Relaxed structures from a DFT study of Sb on Al's site at the prismatic stacking fault on (11-20) in AlN (P63mc)

They can include metastable forms and reference structures, such as a clean host or a free molecule. Learned potentials proposed many of the starting structures, and made any amorphous part.

A guest at one site (Al119N120Sb), relaxed in r2SCAN:
240
Lattice="9.9579 0 0 0 10.7633 0 -2.4895 0 23.4933" pbc="T T T"
Al 0.008 0.898 0.707
N 3.089 0.897 0.716
Al 4.988 0.897 0.715
N 8.067 0.897 0.713
N 0.599 4.489 0.705
Al 2.499 4.487 0.711
N 5.578 4.487 0.712
Al 7.477 4.487 0.711
Al 0.009 6.281 0.712
N 3.089 6.28 0.716
Al 4.988 6.28 0.714
N 8.067 6.28 0.715
N 0.599 9.869 0.709
Al 2.499 9.868 0.713
N 5.578 9.867 0.713
Al 7.477 9.867 0.712
N 0.599 1.803 2.249
Al 2.498 1.801 2.262
N 5.577 1.799 2.264
Al 7.476 1.8 2.261
Al 0.009 3.595 2.256
N 3.089 3.593 2.264
Al 4.988 3.592 2.264
N 8.067 3.593 2.264
N 0.599 7.183 2.261
Al 2.498 7.182 2.265
N 5.578 7.18 2.266
Al 7.477 7.181 2.265
Al 0.008 8.975 2.261
N 3.088 8.974 2.267
Al 4.987 8.973 2.266
N 8.066 8.974 2.266
Al 0.006 0.907 3.795
N 3.089 0.907 3.815
Al 4.987 0.904 3.816
N 8.065 0.905 3.813
N 0.6 4.501 3.799
Al 2.498 4.497 3.812
N 5.578 4.493 3.815
Al 7.477 4.496 3.813
Al 0.01 6.292 3.815
N 3.088 6.29 3.821
Al 4.987 6.286 3.819
N 8.067 6.289 3.819
N 0.597 9.879 3.808
Al 2.497 9.878 3.815
N 5.576 9.873 3.818
Al 7.475 9.875 3.815
N 0.594 1.812 5.33
Al 0.011 3.608 5.347
Al 2.494 1.81 5.363
N 5.579 1.803 5.368
Al 7.476 1.809 5.361
N 3.089 3.604 5.367
Al 4.988 3.596 5.367
N 8.068 3.603 5.367
N 0.599 7.201 5.362
Al 2.498 7.195 5.371
N 5.577 7.183 5.373
Al 7.476 7.191 5.37
Al 0.006 8.987 5.363
N 3.087 8.986 5.371
Al 4.986 8.976 5.371
N 8.064 8.985 5.372
Al -0.002 0.902 6.87
N 3.1 0.911 6.909
Al 4.985 0.89 6.91
N 8.055 0.916 6.922
N 0.605 4.542 6.872
Al 2.501 4.522 6.908
N 5.582 4.491 6.919
Al 7.478 4.512 6.912
Al 0.011 6.326 6.922
N 3.087 6.314 6.932
Al 4.986 6.285 6.926
N 8.069 6.305 6.927
N 0.593 9.886 6.91
Al 2.491 9.893 6.917
N 5.574 9.864 6.927
Al 7.469 9.884 6.922
N 0.66 1.87 8.295
Al 0.026 3.647 8.404
Al 2.533 1.835 8.455
N 5.549 1.79 8.476
Al 7.43 1.828 8.454
N 3.108 3.622 8.458
Al 4.988 3.585 8.474
N 8.081 3.597 8.463
N 0.6 7.239 8.485
Al 2.494 7.226 8.493
N 5.586 7.179 8.478
Al 7.48 7.211 8.484
Al 0.002 9.03 8.493
N 3.082 9.011 8.482
Al 4.975 8.957 8.483
N 8.07 8.996 8.476
N 0.635 4.518 9.918
Al 4.98 0.893 10.021
N 3.065 0.992 10.041
N 7.914 0.953 10.023
N 5.593 4.427 9.997
Al 2.519 4.522 9.976
Al 7.489 4.494 9.993
Al 0.02 6.316 10.004
Al 5.003 6.287 10.009
N 3.111 6.366 10.012
N 8.075 6.354 10.006
N 5.575 9.799 10.009
Al 7.468 9.845 10.01
N 0.582 9.915 10.02
Al 2.478 9.907 10.006
Sb -0.014 1.459 10.292
Al 0.026 4.427 11.745
N 5.535 0.924 11.844
N 3.094 4.406 11.794
N 8.082 4.407 11.792
Al 4.995 4.477 11.803
N 0.607 6.311 11.814
Al 2.503 6.264 11.815
N 5.593 6.329 11.814
Al 7.49 6.258 11.813
N 3.116 9.741 11.799
Al 0.016 9.797 11.833
Al 4.991 9.818 11.81
N 8.067 9.781 11.814
Al 2.582 0.814 11.906
Al 7.404 0.838 11.868
N 0.733 0.714 12.15
N 8.076 1.755 13.346
Al 2.502 3.547 13.326
Al 7.49 3.55 13.319
N 0.605 3.556 13.321
N 5.595 3.585 13.331
Al 0.007 7.136 13.349
N 3.101 7.138 13.347
N 8.073 7.135 13.346
Al 4.991 7.173 13.34
Al 2.487 8.912 13.336
Al 7.483 8.917 13.344
N 5.592 8.953 13.347
N 3.121 1.779 13.392
Al 4.993 1.808 13.37
N 0.597 8.895 13.368
Al 0.018 1.77 13.451
Al 2.496 0.867 14.926
N 5.587 0.883 14.909
Al 7.481 0.862 14.915
N 8.072 4.449 14.885
Al 0.013 4.461 14.888
N 3.09 4.453 14.888
Al 4.989 4.475 14.891
N 0.602 6.243 14.904
Al 2.5 6.244 14.898
Al 7.477 6.242 14.897
N 5.58 6.264 14.895
Al 0.016 9.839 14.904
N 3.086 9.837 14.888
N 8.072 9.836 14.894
Al 4.987 9.855 14.895
N 0.6 0.871 14.986
N 0.601 3.568 16.449
Al 2.502 3.566 16.447
N 5.58 3.574 16.443
Al 7.479 3.568 16.445
Al 0.012 7.151 16.449
N 3.091 7.153 16.444
Al 4.99 7.16 16.446
N 8.069 7.151 16.443
Al 2.5 8.946 16.448
Al 7.48 8.946 16.448
N 5.579 8.954 16.446
Al 0.007 1.778 16.497
N 3.096 1.775 16.464
Al 4.993 1.78 16.458
N 8.067 1.776 16.458
N 0.601 8.942 16.458
N 0.602 0.878 18.033
Al 2.501 0.88 18.013
N 5.58 0.881 18.008
Al 7.477 0.879 18.009
N -1.889 4.47 17.996
Al 0.011 4.472 18
N 3.09 4.47 17.998
Al 4.989 4.472 17.997
N 0.601 6.262 18.005
Al 2.5 6.263 18
N 5.579 6.265 18
Al 7.479 6.262 17.999
N -1.889 9.85 17.999
Al 0.012 9.848 18.005
N 3.09 9.85 17.999
Al 4.989 9.852 17.999
N -1.889 7.164 19.549
N -1.89 1.784 19.555
Al 0.009 1.784 19.568
N 3.091 1.784 19.559
Al 4.989 1.784 19.556
N 0.6 3.577 19.554
Al 2.5 3.577 19.552
N 5.579 3.578 19.551
Al 7.479 3.577 19.55
Al 0.01 7.164 19.553
N 3.09 7.164 19.551
Al 4.989 7.165 19.551
N 0.6 8.955 19.558
Al 2.499 8.957 19.553
N 5.579 8.958 19.553
Al 7.479 8.957 19.552
N 0.601 0.888 21.115
Al 2.499 0.889 21.109
N 5.579 0.889 21.107
Al 7.477 0.889 21.105
N -1.89 4.479 21.099
Al 0.01 4.479 21.103
N 3.089 4.479 21.102
Al 4.989 4.479 21.101
N 0.6 6.271 21.107
Al 2.499 6.271 21.104
N 5.579 6.271 21.104
Al 7.478 6.272 21.103
N -1.89 9.86 21.102
Al 0.01 9.859 21.106
N 3.089 9.859 21.103
Al 4.989 9.859 21.103
N -1.89 1.793 22.651
Al 0.009 1.792 22.659
N 3.089 1.792 22.657
Al 4.988 1.792 22.655
N 0.6 3.585 22.656
Al 2.499 3.585 22.655
N 5.578 3.585 22.654
Al 7.478 3.585 22.651
N -1.89 7.174 22.652
Al 0.009 7.173 22.655
N 3.089 7.173 22.655
Al 4.988 7.173 22.654
N 0.6 8.965 22.659
Al 2.499 8.966 22.656
N 5.578 8.966 22.656
Al 7.478 8.966 22.654

A guest at one site (Al119N120Sb), relaxed in r2SCAN:
240
Lattice="9.9579 0 0 0 10.7633 0 -2.4895 0 23.4933" pbc="T T T"
Al 0.008 0.903 0.703
N 3.088 0.902 0.712
Al 4.987 0.902 0.711
N 8.066 0.903 0.711
N 0.599 4.495 0.701
Al 2.498 4.492 0.708
N 5.578 4.492 0.711
Al 7.476 4.493 0.708
Al 0.009 6.287 0.705
N 3.088 6.285 0.711
Al 4.987 6.285 0.71
N 8.066 6.286 0.712
N 0.598 9.874 0.704
Al 2.498 9.873 0.708
N 5.577 9.872 0.71
Al 7.476 9.873 0.708
N 0.598 1.807 2.249
Al 0.008 3.599 2.247
Al 2.498 1.804 2.259
N 5.576 1.803 2.263
Al 7.474 1.805 2.26
N 3.088 3.597 2.261
Al 4.987 3.597 2.261
N 8.066 3.598 2.262
N 0.598 7.189 2.255
Al 2.497 7.186 2.26
N 5.576 7.185 2.264
Al 7.476 7.187 2.261
Al 0.007 8.981 2.256
N 3.087 8.979 2.263
Al 4.986 8.978 2.262
N 8.065 8.98 2.263
Al 0.006 0.912 3.796
N 3.087 0.909 3.812
Al 4.985 0.906 3.814
N 8.063 0.914 3.815
N 0.596 4.504 3.788
Al 2.496 4.498 3.809
N 5.58 4.497 3.813
Al 7.477 4.502 3.809
Al 0.008 6.298 3.807
N 3.086 6.292 3.817
Al 4.986 6.29 3.817
N 8.066 6.295 3.819
N 0.596 9.886 3.802
Al 2.496 9.881 3.813
N 5.575 9.877 3.815
Al 7.473 9.882 3.812
N 0.594 1.816 5.337
Al 0.007 3.598 5.327
Al 2.496 1.806 5.363
N 5.575 1.802 5.37
Al 7.47 1.813 5.367
N 3.099 3.597 5.356
Al 4.989 3.593 5.358
N 8.063 3.612 5.375
N 0.594 7.216 5.35
Al 2.494 7.199 5.365
N 5.577 7.187 5.372
Al 7.475 7.2 5.367
Al 0.006 9.005 5.359
N 3.085 8.988 5.369
Al 4.983 8.981 5.369
N 8.063 8.992 5.369
N 0.657 4.56 6.794
Al -0.013 0.929 6.886
N 3.089 0.909 6.916
Al 4.985 0.894 6.922
N 8.05 0.925 6.921
Al 2.547 4.52 6.898
N 5.556 4.496 6.921
Al 7.443 4.529 6.898
Al 0.006 6.348 6.904
N 3.084 6.316 6.922
Al 4.972 6.297 6.923
N 8.059 6.312 6.937
N 0.597 9.909 6.901
Al 2.495 9.883 6.926
N 5.57 9.865 6.925
Al 7.467 9.896 6.917
N 0.587 1.857 8.379
Al 2.487 1.82 8.46
N 5.583 1.787 8.478
Al 7.477 1.799 8.5
N 3.088 3.598 8.464
Al 4.981 3.565 8.473
N 7.962 3.614 8.487
Al 2.483 7.188 8.504
N 5.55 7.175 8.491
Al 7.436 7.244 8.483
N 0.591 7.267 8.458
N 3.091 8.979 8.492
Al 4.98 8.969 8.495
N 8.07 9.016 8.473
Al 0.011 9.055 8.48
Sb 0.061 3.903 8.732
Al -0.102 6.392 9.944
Al 4.986 0.909 10.014
N 3.088 0.985 10.007
N 8.133 1.044 10.046
N 5.534 4.405 10.024
Al 7.399 4.516 10.034
N 3.039 6.224 9.989
Al 4.944 6.252 10.007
N 7.99 6.392 10.021
N 5.611 9.837 9.996
N 0.614 9.905 9.99
Al 2.492 9.899 10.006
Al 7.519 9.929 10.002
Al 0.126 1.202 10.138
Al 2.585 4.222 10.17
N 0.906 3.335 10.54
N 0.587 6.194 11.703
Al 2.505 0.896 11.84
Al 7.497 0.913 11.826
N 5.595 0.972 11.816
N 8.078 4.413 11.797
Al 2.501 6.219 11.788
N 5.579 6.342 11.808
Al 7.467 6.283 11.827
N 3.12 9.805 11.799
N 8.07 9.812 11.803
Al 0.011 9.884 11.782
Al 5.013 9.875 11.805
N 0.63 0.878 11.942
Al 0.039 4.331 11.863
N 3.172 4.429 11.924
Al 5.027 4.496 11.867
Al 5.001 1.812 13.348
Al 7.498 3.559 13.35
Al 0.019 7.132 13.279
N 3.071 7.148 13.312
Al 4.969 7.194 13.326
N 8.086 7.154 13.331
N 0.598 8.917 13.294
Al 2.491 8.936 13.305
Al 7.486 8.942 13.32
N 5.59 8.968 13.331
Al 0.024 1.782 13.404
N 3.114 1.775 13.366
N 8.087 1.782 13.363
Al 2.502 3.545 13.392
N 0.611 3.563 13.45
N 5.617 3.588 13.37
N 0.608 0.862 14.937
Al 2.504 0.866 14.907
N 5.585 0.891 14.898
Al 7.483 0.873 14.902
Al 0.007 4.482 14.942
N 3.1 4.471 14.926
Al 4.995 4.489 14.91
N 8.069 4.477 14.905
N 0.601 6.269 14.871
Al 2.499 6.257 14.887
N 5.576 6.286 14.881
Al 7.477 6.266 14.89
Al 0.016 9.835 14.869
N 3.087 9.836 14.876
N 8.074 9.843 14.88
Al 4.988 9.864 14.884
Al 4.993 1.787 16.448
N 8.072 1.783 16.449
Al 0.012 7.166 16.43
N 3.09 7.163 16.436
Al 4.989 7.173 16.439
N 8.07 7.166 16.437
N 0.602 8.953 16.435
Al 2.5 8.955 16.435
N 5.58 8.965 16.438
Al 7.481 8.959 16.436
Al 0.014 1.778 16.466
N 3.094 1.78 16.452
N 0.603 3.574 16.479
Al 2.503 3.574 16.466
N 5.583 3.581 16.455
Al 7.48 3.576 16.452
N 0.603 0.884 18.014
Al 2.501 0.886 18.002
N 5.581 0.89 18.002
Al 7.48 0.888 17.999
N -1.889 4.48 18.002
Al 0.01 4.479 18.013
N 3.093 4.479 18.01
Al 4.991 4.481 18.002
N 0.6 6.272 17.991
Al 2.501 6.271 17.993
N 5.58 6.275 17.994
Al 7.48 6.273 17.993
N -1.888 9.858 17.99
Al 0.013 9.856 17.988
N 3.09 9.856 17.99
Al 4.99 9.861 17.991
N -1.889 1.791 19.549
Al 4.99 1.791 19.55
N -1.889 7.173 19.544
Al 0.011 7.172 19.543
N 3.09 7.172 19.546
Al 4.989 7.174 19.545
N 0.6 8.964 19.546
Al 2.5 8.965 19.545
N 5.579 8.966 19.546
Al 7.479 8.966 19.543
Al 0.011 1.789 19.555
N 3.091 1.79 19.552
N 0.601 3.582 19.562
Al 2.5 3.583 19.557
N 5.58 3.584 19.554
Al 7.478 3.584 19.551
N 0.601 0.894 21.107
Al 2.499 0.895 21.102
N 5.579 0.896 21.103
Al 7.478 0.896 21.099
N -1.89 4.487 21.099
Al 0.009 4.486 21.105
N 3.09 4.486 21.105
Al 4.989 4.486 21.101
N 0.6 6.279 21.099
Al 2.499 6.279 21.099
N 5.579 6.279 21.1
Al 7.478 6.279 21.097
N -1.89 9.866 21.095
Al 0.01 9.865 21.096
N 3.089 9.865 21.098
Al 4.989 9.866 21.097
N -1.89 1.798 22.648
Al 7.477 3.591 22.648
N -1.89 7.18 22.647
Al 0.009 7.18 22.649
Al 4.988 7.18 22.65
Al 7.478 8.973 22.647
Al 0.009 1.797 22.652
N 3.089 1.797 22.653
Al 4.988 1.797 22.651
N 0.6 3.59 22.656
Al 2.499 3.59 22.654
N 5.578 3.59 22.654
N 3.088 7.179 22.651
N 0.599 8.972 22.652
Al 2.498 8.972 22.65
N 5.578 8.972 22.652

A guest at one site (Al119N120Sb), relaxed in r2SCAN:
240
Lattice="9.9579 0 0 0 10.7633 0 -2.4895 0 23.4933" pbc="T T T"
Al 0.019 0.902 0.714
N 3.098 0.901 0.712
Al 4.997 0.902 0.715
N 8.077 0.903 0.717
N 0.608 4.493 0.698
Al 2.507 4.491 0.707
N 5.587 4.491 0.707
Al 7.486 4.491 0.711
Al 0.018 6.285 0.707
N 3.098 6.284 0.711
Al 4.997 6.284 0.713
N 8.076 6.285 0.713
N 0.609 9.874 0.708
Al 2.508 9.872 0.714
N 5.587 9.872 0.713
Al 7.486 9.873 0.715
Al 0.018 3.595 2.246
N 0.612 1.806 2.261
Al 2.512 1.804 2.263
N 5.592 1.802 2.265
Al 7.491 1.804 2.27
N 3.102 3.596 2.255
Al 5.001 3.595 2.259
N 8.078 3.596 2.263
N 0.611 7.189 2.251
Al 2.51 7.184 2.263
N 5.588 7.184 2.264
Al 7.488 7.187 2.264
Al 0.021 8.982 2.262
N 3.1 8.977 2.265
Al 4.999 8.977 2.267
N 8.079 8.981 2.268
Al 0.029 0.918 3.821
N 3.107 0.908 3.813
Al 5.006 0.907 3.819
N 8.087 0.916 3.828
N 0.606 4.494 3.779
Al 2.505 4.493 3.806
N 5.598 4.494 3.805
Al 7.495 4.499 3.815
Al 0.024 6.291 3.801
N 3.099 6.287 3.817
Al 5 6.285 3.817
N 8.082 6.292 3.815
N 0.614 9.893 3.804
Al 2.514 9.881 3.816
N 5.592 9.878 3.817
Al 7.49 9.885 3.819
Al 0.034 3.614 5.347
N 3.12 3.585 5.338
Al 5 3.585 5.343
N 0.607 7.231 5.324
Al 0.016 8.998 5.347
N 0.622 1.803 5.388
Al 2.523 1.8 5.372
N 5.611 1.798 5.375
Al 7.509 1.811 5.389
N 8.078 3.619 5.391
Al 2.506 7.199 5.363
N 5.598 7.189 5.364
Al 7.492 7.197 5.362
N 3.105 8.987 5.368
Al 5.002 8.978 5.369
N 8.077 8.991 5.371
N 0.766 4.688 6.718
Al 0.035 0.866 6.946
N 3.135 0.89 6.9
Al 5.01 0.873 6.908
Al 2.607 4.542 6.876
N 5.512 4.506 6.896
Al 7.392 4.533 6.906
N 3.126 6.347 6.927
Al 4.995 6.313 6.919
N 8.071 6.299 6.926
Al 0.021 6.358 6.871
N 0.605 9.83 6.916
N 5.598 9.849 6.933
Al 2.504 9.878 6.924
Al 7.493 9.876 6.931
N 8.077 0.911 6.955
Sb -0.057 3.42 8.276
Al 2.629 1.74 8.51
N 5.539 1.753 8.492
Al 7.414 1.797 8.506
N 3.089 3.58 8.454
Al 5.017 3.57 8.484
N 7.701 3.654 8.533
N 0.599 7.163 8.47
Al 2.493 7.21 8.481
N 5.586 7.169 8.495
Al 7.475 7.202 8.491
Al 0.021 8.943 8.492
N 3.1 8.99 8.489
Al 4.994 8.954 8.493
N 8.087 8.978 8.485
N 0.824 1.429 8.576
Al 5.021 0.869 10.042
N 8.097 0.952 10.014
N 0.594 4.413 9.972
N 5.467 4.444 10.049
Al 2.533 4.481 9.988
Al -0.015 6.291 9.996
N 3.063 6.349 10.013
Al 4.956 6.297 10.024
N 8.05 6.353 10.027
N 5.606 9.782 10.028
Al 7.497 9.848 10.021
Al 2.509 9.851 10.031
Al 0.038 0.771 10.062
N 3.162 0.933 10.072
Al 7.348 4.534 10.064
N 0.611 9.686 10.079
Al 2.519 0.86 11.841
N 5.61 0.938 11.839
Al 7.498 0.877 11.828
N 3.05 4.418 11.818
N 8.04 4.424 11.82
Al -0.027 4.466 11.81
Al 4.94 4.503 11.844
N 0.577 6.304 11.802
Al 2.473 6.264 11.816
Al 7.468 6.295 11.837
N 5.57 6.352 11.827
N 3.108 9.771 11.838
Al 5.001 9.849 11.831
N 8.08 9.787 11.83
N 0.618 0.898 11.851
Al 0.019 9.805 11.858
Al 0.005 1.788 13.345
Al 4.986 1.805 13.343
N 0.583 3.576 13.332
Al 2.476 3.55 13.339
N 5.564 3.592 13.346
Al 7.457 3.557 13.342
N 3.079 7.143 13.347
Al 0.001 7.163 13.346
N 3.093 1.775 13.354
N 8.073 1.779 13.35
Al 4.972 7.192 13.352
N 8.069 7.16 13.36
N 0.607 8.935 13.378
Al 2.498 8.926 13.355
Al 7.472 8.941 13.354
N 5.583 8.966 13.363
N 0.596 0.888 14.904
Al 2.495 0.875 14.905
N 5.575 0.898 14.901
Al 7.473 0.879 14.902
Al -0.006 4.473 14.896
N 3.075 4.461 14.893
Al 4.973 4.483 14.903
N 8.055 4.466 14.894
N 0.59 6.26 14.898
Al 2.487 6.251 14.902
N 5.567 6.275 14.9
Al 7.465 6.257 14.906
N 3.086 9.847 14.903
Al 0.005 9.859 14.912
Al 4.983 9.87 14.907
N 8.066 9.852 14.902
N 8.064 1.784 16.449
N 0.593 3.577 16.445
Al 2.493 3.573 16.45
N 5.572 3.582 16.449
Al 7.472 3.576 16.45
Al 0.005 7.164 16.45
N 3.083 7.162 16.446
N 8.063 7.164 16.448
Al 0.005 1.784 16.453
N 3.085 1.782 16.451
Al 4.984 1.789 16.453
Al 4.983 7.17 16.452
N 0.596 8.957 16.457
Al 2.496 8.956 16.455
N 5.575 8.963 16.453
Al 7.474 8.959 16.454
N 0.598 0.889 18.004
Al 2.497 0.888 18.004
N 5.577 0.891 18.003
Al 7.476 0.889 18.003
N -1.893 4.478 17.997
Al 0.007 4.477 17.999
N 3.086 4.477 17.998
Al 4.985 4.48 18.002
N 0.597 6.27 18.001
Al 2.496 6.27 18.002
N 5.576 6.273 18.002
Al 7.475 6.271 18.002
N -1.891 9.86 18.002
Al 0.008 9.859 18.006
N 3.088 9.859 18.003
Al 4.987 9.862 18.005
N 0.6 3.583 19.549
N -1.889 7.173 19.549
N -1.889 1.791 19.551
Al 0.01 1.79 19.554
N 3.09 1.79 19.552
Al 4.989 1.791 19.555
Al 2.499 3.583 19.552
N 5.579 3.584 19.552
Al 7.478 3.584 19.551
Al 0.01 7.172 19.552
N 3.089 7.172 19.55
Al 4.989 7.173 19.554
N 0.601 8.964 19.555
Al 2.5 8.965 19.556
N 5.579 8.966 19.555
Al 7.479 8.965 19.554
N 0.603 0.895 21.104
Al 2.502 0.896 21.106
N 5.582 0.896 21.106
Al 7.481 0.896 21.105
N -1.887 4.485 21.097
Al 0.013 4.484 21.101
N 3.092 4.485 21.1
Al 4.991 4.485 21.103
N 0.603 6.277 21.103
Al 2.502 6.277 21.104
N 5.581 6.278 21.104
Al 7.481 6.278 21.102
N -1.887 9.867 21.102
Al 0.013 9.866 21.105
N 3.092 9.866 21.104
Al 4.992 9.867 21.106
Al 7.483 3.59 22.649
N -1.884 7.18 22.648
N -1.884 1.797 22.652
Al 0.016 1.796 22.655
N 3.095 1.797 22.654
Al 4.995 1.797 22.658
N 0.606 3.589 22.65
Al 2.505 3.59 22.653
N 5.584 3.59 22.654
Al 0.015 7.179 22.654
N 3.095 7.179 22.653
Al 4.994 7.179 22.655
N 0.606 8.971 22.656
Al 2.505 8.972 22.657
N 5.584 8.972 22.657
Al 7.484 8.972 22.655

A guest at one site (Al119N120Sb), relaxed in r2SCAN:
240
Lattice="9.9579 0 0 0 10.7633 0 -2.4895 0 23.4933" pbc="T T T"
Al 0.011 0.897 0.71
N 3.091 0.896 0.706
Al 4.99 0.896 0.708
N 8.07 0.898 0.713
N 0.601 4.488 0.702
Al 2.5 4.487 0.702
N 5.582 4.488 0.698
Al 7.48 4.487 0.709
Al 0.011 6.281 0.708
N 3.091 6.279 0.708
Al 4.991 6.28 0.708
N 8.07 6.28 0.711
N 0.602 9.869 0.71
Al 2.501 9.867 0.71
N 5.581 9.868 0.709
Al 7.48 9.868 0.713
Al 0.01 3.587 2.249
N 3.091 3.588 2.248
Al 4.991 3.588 2.243
N 0.602 1.795 2.262
Al 2.503 1.795 2.256
N 5.581 1.795 2.257
Al 7.48 1.795 2.265
N 8.072 3.586 2.259
N 0.603 7.179 2.258
Al 2.504 7.176 2.261
N 5.58 7.178 2.259
Al 7.478 7.179 2.262
Al 0.012 8.972 2.261
N 3.092 8.969 2.26
Al 4.991 8.97 2.26
N 8.071 8.972 2.265
Al 0.01 0.898 3.813
N 3.092 0.895 3.803
Al 4.994 0.898 3.81
N 8.071 0.902 3.822
N 0.597 4.487 3.793
Al 2.496 4.484 3.799
N 5.588 4.482 3.78
Al 7.484 4.486 3.81
Al 0.01 6.28 3.803
N 3.092 6.276 3.814
Al 4.995 6.274 3.811
N 8.07 6.28 3.812
N 0.602 9.87 3.813
Al 2.503 9.868 3.811
N 5.582 9.871 3.809
Al 7.481 9.871 3.818
Al 0.025 3.591 5.341
N 3.087 3.567 5.323
Al 4.967 3.576 5.311
N 0.593 1.79 5.377
Al 2.497 1.788 5.356
N 5.591 1.788 5.367
Al 7.49 1.802 5.383
N 8.077 3.603 5.385
N 0.599 7.179 5.353
Al 2.498 7.183 5.362
N 5.589 7.189 5.351
Al 7.485 7.179 5.365
Al 0.012 8.966 5.359
N 3.091 8.972 5.361
Al 4.992 8.967 5.356
N 8.075 8.974 5.371
N 0.754 4.533 6.823
N 5.447 4.542 6.8
Al 4.973 0.848 6.892
Al 0.025 0.853 6.915
N 3.095 0.881 6.883
N 8.079 0.908 6.947
Al 2.652 4.499 6.906
Al 7.333 4.516 6.878
Al 0.025 6.285 6.9
N 3.088 6.334 6.928
Al 4.966 6.316 6.902
N 8.077 6.264 6.919
N 0.6 9.831 6.924
N 5.589 9.832 6.915
Al 2.5 9.865 6.917
Al 7.483 9.867 6.926
N 0.772 1.642 8.486
N 5.471 1.654 8.479
Al 2.657 1.799 8.48
Al 7.351 1.773 8.487
Sb -0.047 3.548 8.492
N 3.183 3.592 8.464
Al 5.21 3.566 8.469
N 7.241 3.6 8.465
N 0.603 7.152 8.477
Al 2.5 7.207 8.491
N 5.593 7.159 8.482
Al 7.483 7.175 8.48
Al 0.01 8.933 8.486
Al 4.997 8.944 8.486
N 3.1 8.988 8.48
N 8.078 8.963 8.481
Al 0.038 0.836 10.014
Al 4.972 0.844 10.033
N 3.101 0.935 10.044
N 8.094 0.96 9.989
Al 2.708 4.499 10.019
Al 7.309 4.5 10.039
Al 0.028 6.298 10.026
Al 4.979 6.327 10.045
N 8.081 6.308 10.002
N 3.098 6.402 10.04
N 0.611 9.758 10.027
N 5.593 9.762 10.034
Al 2.511 9.854 10.022
Al 7.486 9.852 10.011
N 0.794 4.467 10.084
N 5.409 4.473 10.103
N 0.607 0.943 11.819
Al 2.506 0.881 11.829
N 5.597 0.946 11.822
Al 7.492 0.894 11.807
N 8.075 4.409 11.797
Al 0.023 4.498 11.84
Al 2.48 6.292 11.83
Al 7.504 6.287 11.824
N 0.583 6.358 11.832
N 5.614 6.39 11.844
N 3.101 9.791 11.832
N 8.081 9.8 11.815
Al 0.017 9.851 11.831
Al 5 9.852 11.835
N 3.093 4.472 11.878
Al 4.965 4.552 11.892
Al 0.007 1.81 13.337
N 3.096 1.791 13.345
Al 4.991 1.82 13.334
N 8.075 1.784 13.339
Al 7.478 3.565 13.336
Al 7.478 8.953 13.345
N 0.6 3.594 13.354
Al 2.494 3.573 13.357
N 5.588 3.603 13.363
Al 0.006 7.205 13.363
N 3.092 7.173 13.359
Al 4.988 7.215 13.362
N 8.08 7.172 13.357
N 0.608 8.979 13.361
Al 2.5 8.95 13.355
N 5.59 8.988 13.369
N 0.6 0.909 14.895
Al 2.499 0.893 14.9
N 5.577 0.914 14.897
Al 7.475 0.891 14.895
Al 0.005 4.495 14.906
N 3.088 4.479 14.911
Al 4.986 4.496 14.915
N 8.067 4.479 14.892
N 0.6 6.284 14.904
Al 2.499 6.27 14.907
N 5.576 6.289 14.907
Al 7.473 6.271 14.903
Al 0.008 9.882 14.906
N 3.089 9.867 14.904
Al 4.987 9.888 14.909
N 8.069 9.864 14.898
Al 0.009 1.799 16.448
N 3.089 1.795 16.449
N 8.068 1.794 16.444
Al 7.479 3.588 16.448
N 8.068 7.177 16.449
Al 7.478 8.971 16.449
Al 4.989 1.801 16.45
N 0.598 3.591 16.451
Al 2.498 3.587 16.457
N 5.58 3.593 16.456
Al 0.01 7.181 16.453
N 3.089 7.178 16.453
Al 4.988 7.184 16.456
N 0.6 8.974 16.45
Al 2.499 8.971 16.453
N 5.579 8.977 16.453
N 0.6 0.899 17.999
Al 2.499 0.898 18.001
N 5.579 0.9 18.001
Al 7.478 0.899 17.998
N -1.89 4.488 17.998
Al 0.009 4.489 18.001
N 3.09 4.488 18.004
Al 4.989 4.49 18.005
N 0.6 6.281 18.002
Al 2.499 6.28 18.003
N 5.579 6.282 18.004
Al 7.478 6.28 18.001
N -1.889 9.869 18
Al 0.01 9.87 18.002
N 3.09 9.87 18.003
Al 4.989 9.871 18.004
N -1.889 1.797 19.549
Al 0.01 1.796 19.55
N 0.6 3.589 19.55
Al 7.478 3.589 19.549
N 3.09 1.797 19.551
Al 4.989 1.797 19.552
Al 2.499 3.589 19.552
N 5.58 3.589 19.553
N -1.889 7.179 19.551
Al 0.01 7.179 19.552
N 3.09 7.179 19.552
Al 4.989 7.18 19.554
N 0.6 8.971 19.551
Al 2.5 8.971 19.553
N 5.58 8.972 19.553
Al 7.479 8.972 19.552
N 0.601 0.898 21.1
Al 2.5 0.898 21.101
N 5.58 0.898 21.103
Al 7.479 0.899 21.101
N -1.889 4.488 21.099
Al 0.01 4.487 21.099
N 3.091 4.488 21.099
Al 4.99 4.487 21.103
N 0.601 6.28 21.102
Al 2.5 6.28 21.102
N 5.58 6.28 21.103
Al 7.479 6.281 21.101
N -1.889 9.87 21.102
Al 0.011 9.869 21.102
N 3.091 9.869 21.103
Al 4.99 9.869 21.104
N 0.601 3.588 22.647
Al 2.5 3.588 22.647
Al 7.479 3.589 22.648
N -1.889 1.796 22.652
Al 0.011 1.795 22.65
N 3.091 1.796 22.651
Al 4.99 1.796 22.654
N 5.581 3.588 22.652
N -1.888 7.179 22.651
Al 0.011 7.178 22.652
N 3.091 7.179 22.651
Al 4.99 7.178 22.654
N 0.601 8.97 22.652
Al 2.501 8.971 22.653
N 5.58 8.971 22.654
Al 7.48 8.971 22.653
